Relaxed structures from a DFT study of the aqueous equilibrium [GeF4(OH)(H2O)]⁻ ⇌ [GeF4(OH)2]²⁻ + H⁺

They can include metastable forms and fragments. Learned potentials proposed many of the starting structures.

A dissolved species (4 F, 1 Ge, 1 H and 1 O atoms, charge -1, singlet), relaxed in B3LYP-D4 in a continuum of water:
7
pbc="F F F"
Ge 0.022 -0.208 0.216
F -0.829 -1.774 -0.126
F 0.909 1.332 0.641
F -0.956 -0.019 1.688
F 1.544 -1.106 0.418
O -0.51 0.435 -1.361
H -0.18 1.341 -1.477

A dissolved species (4 F, 1 Ge, 3 H and 2 O atoms, charge -1, singlet), relaxed in B3LYP-D4 in a continuum of water:
10
pbc="F F F"
Ge -0.385 -0.205 0.452
F 0.33 -1.857 0.728
F -1.654 -0.448 1.723
F 0.824 0.469 1.65
F -1.427 -0.915 -0.866
O -0.868 1.471 -0.092
O 1.183 -0.105 -0.975
H -0.403 2.127 0.449
H 0.957 0.439 -1.75
H 1.443 -0.976 -1.321

A dissolved species (4 F, 1 Ge, 3 H and 2 O atoms, charge -1, singlet), relaxed in B3LYP-D4 in a continuum of water:
10
pbc="F F F"
Ge 0.264 0.489 -0.333
F -1.189 1.5 -0.757
F 0.225 -0.202 -2.017
F 1.599 -0.701 0.074
F 1.44 1.788 -0.796
O 0.051 0.947 1.423
O -1.107 -1.09 0.022
H -1.107 -1.382 0.95
H 0.754 0.534 1.947
H -0.93 -1.884 -0.513

A dissolved species (4 F, 1 Ge, 3 H and 2 O atoms, charge -1, singlet), relaxed in B3LYP-D4 in a continuum of water:
10
pbc="F F F"
Ge 0.169 -0.277 0.275
F -0.069 -1.413 -1.132
F 0.031 1.129 1.43
F -1.174 -1.119 1.162
F 1.329 0.704 -0.744
O -1.377 0.783 -0.715
O 1.451 -1.217 1.157
H -1.306 1.747 -0.604
H 2.331 -0.957 0.846
H -1.385 0.62 -1.674

A dissolved species with 12 outer waters (4 F, 1 Ge, 27 H and 14 O atoms, charge -1, singlet), relaxed in B3LYP-D4 in a continuum of water:
46
pbc="F F F"
Ge 0.59 1.301 -0.319
F -1.179 1.771 -0.546
F 0.632 0.87 -2.106
F 2.354 0.795 -0.214
F 1.078 3.015 -0.727
O 0.499 1.624 1.486
O 0.034 -0.578 -0.034
H -0.526 -0.711 0.806
H 0.866 0.874 2.01
H -0.531 -0.99 -0.78
O 1.998 -2.41 0.879
H 1.629 -3.3 0.978
H 1.291 -1.882 0.45
O -2.051 1.599 2.504
H -1.141 1.714 2.13
H -1.972 1.846 3.437
O 0 -3.01 -3.543
H 0.279 -3.871 -3.197
H 0.796 -2.421 -3.45
O 2.002 -1.204 -3.273
H 1.506 -0.443 -2.905
H 2.661 -1.404 -2.568
O -2.592 0.695 -2.609
H -2.13 1.164 -1.88
H -3.536 0.8 -2.42
O -3.026 -2.589 0.393
H -2.563 -2.324 -0.438
H -3.951 -2.333 0.259
O -1.473 -1.05 2.042
H -1.878 -0.177 2.258
H -2.155 -1.587 1.568
O 1.217 -0.635 3.018
H 1.668 -1.255 2.407
H 0.282 -0.906 2.945
O 0.754 3.937 2.888
H 0.737 3.086 2.381
H 1.692 4.118 3.044
O 3.724 -1.411 -1.09
H 3.267 -1.998 -0.45
H 3.386 -0.531 -0.823
O -0.094 5.202 0.519
H 0.166 4.905 1.419
H 0.257 4.486 -0.044
O -1.543 -1.677 -1.756
H -1.974 -0.908 -2.203
H -1.049 -2.194 -2.445

A dissolved species with 12 outer waters (4 F, 1 Ge, 25 H and 13 O atoms, charge -1, singlet), relaxed in B3LYP-D4 in a continuum of water:
43
pbc="F F F"
Ge 2.009 -0.139 1.622
F 2.672 -0.799 0.036
F 1.493 0.634 3.204
F 3.02 -1.284 2.51
F 2.826 1.388 1.213
O 0.373 -0.561 1.131
H -0.347 -0.308 1.784
O 1.676 0.993 -1.986
H 2.119 0.473 -1.291
H 1.352 0.303 -2.615
O -1.746 0.066 2.589
H -2.379 -0.574 2.187
H -1.901 0.924 2.124
O 0.757 -1.106 -3.528
H 1.26 -1.766 -2.985
H -0.158 -1.179 -3.215
O -3.306 -1.825 1.267
H -3.36 -2.668 1.741
H -2.607 -1.961 0.578
O 2.181 -2.788 -1.892
H 2.336 -2.188 -1.138
H 1.454 -3.389 -1.602
O -0.724 2.028 -1.259
H -0.792 2.861 -1.751
H 0.191 1.688 -1.451
O -1.781 2.491 1.301
H -1.362 2.325 0.427
H -1.054 2.815 1.876
O 1.697 3.987 0.655
H 2.194 3.159 0.546
H 1.207 3.831 1.489
O -0.038 -4.284 -1.186
H -0.574 -3.465 -1.026
H -0.42 -4.687 -1.98
O -2.263 -0.016 -2.255
H -2.18 -0.038 -3.22
H -1.735 0.769 -1.964
O -1.28 -1.944 -0.582
H -0.595 -1.457 -0.069
H -1.598 -1.306 -1.268
O 0.356 3.138 2.979
H 0.768 2.27 3.174
H 0.261 3.587 3.833

A dissolved species (4 F, 1 Ge, 2 H and 2 O atoms, charge -2, singlet), relaxed in B3LYP-D4 in a continuum of water:
9
pbc="F F F"
Ge -0.037 0.014 -0.138
F 0.252 1.304 -1.447
F -0.997 -1.021 -1.35
F 0.826 1.101 1.125
F -0.216 -1.33 1.158
O -1.659 0.787 0.36
O 1.579 -0.757 -0.66
H 1.722 -1.535 -0.103
H -1.471 1.436 1.054

A dissolved species (4 F, 1 Ge, 2 H and 2 O atoms, charge -2, singlet), relaxed in B3LYP-D4 in a continuum of water:
9
pbc="F F F"
Ge -0.188 -0.244 -0.134
F 0.659 -1.589 0.849
F -1.613 -1.407 -0.365
F 0.601 -0.976 -1.659
F -1.07 0.951 -1.271
O 1.258 0.922 0.083
O -1.043 0.435 1.376
H 1.889 0.771 -0.635
H -0.493 1.136 1.754

A dissolved species (4 F, 1 Ge, 2 H and 2 O atoms, charge -2, singlet), relaxed in B3LYP-D4 in a continuum of water:
9
pbc="F F F"
Ge -0.263 0.265 -0.103
F -1.507 1.05 1.043
F 0.63 1.894 -0.136
F -1.271 -1.307 0.015
F -1.339 0.834 -1.503
O 0.872 -0.472 -1.396
O 0.804 -0.269 1.339
H 1.614 -0.883 -0.93
H 0.46 -1.111 1.671

A dissolved species with 12 outer waters (4 F, 1 Ge, 26 H and 14 O atoms, charge -2, singlet), relaxed in B3LYP-D4 in a continuum of water:
45
pbc="F F F"
Ge -0.689 -0.422 -0.889
F -2.143 -1.147 0.024
F -1.194 1.255 -0.276
F -0.349 -2.112 -1.6
F -1.888 -0.17 -2.298
O 0.663 0.369 -1.876
O 0.415 -0.756 0.57
H 1.316 -0.289 -2.208
H 0.043 -1.418 1.195
O -2.473 1.481 3.702
H -1.792 1.913 3.12
H -2.064 1.447 4.58
O 2.204 2.395 -1.001
H 2.588 2.76 -1.812
H 1.616 1.652 -1.307
O -2.343 -3.756 -2.403
H -1.616 -3.165 -2.106
H -1.913 -4.608 -2.568
O 3.836 1.147 0.847
H 3.363 1.634 0.13
H 3.149 1.086 1.548
O -2.776 -1.067 2.653
H -2.664 -0.158 3.023
H -2.633 -0.977 1.687
O 2.729 -1.363 -2.647
H 2.947 -1.425 -1.679
H 3.441 -0.831 -3.031
O -0.626 2.572 2.016
H -0.869 2.146 1.165
H 0.189 2.086 2.275
O -0.444 -2.492 2.614
H -1.281 -1.992 2.789
H 0.135 -2.287 3.363
O 3.015 -1.433 0.051
H 3.443 -0.582 0.299
H 2.056 -1.258 0.233
O 1.531 0.872 2.403
H 1.532 0.362 3.227
H 1.111 0.275 1.724
O 0.017 2.008 -3.949
H 0.232 1.401 -3.195
H 0.743 2.649 -3.958
O -4.419 0.64 -1.837
H -4.644 1.202 -2.592
H -3.492 0.356 -2.005
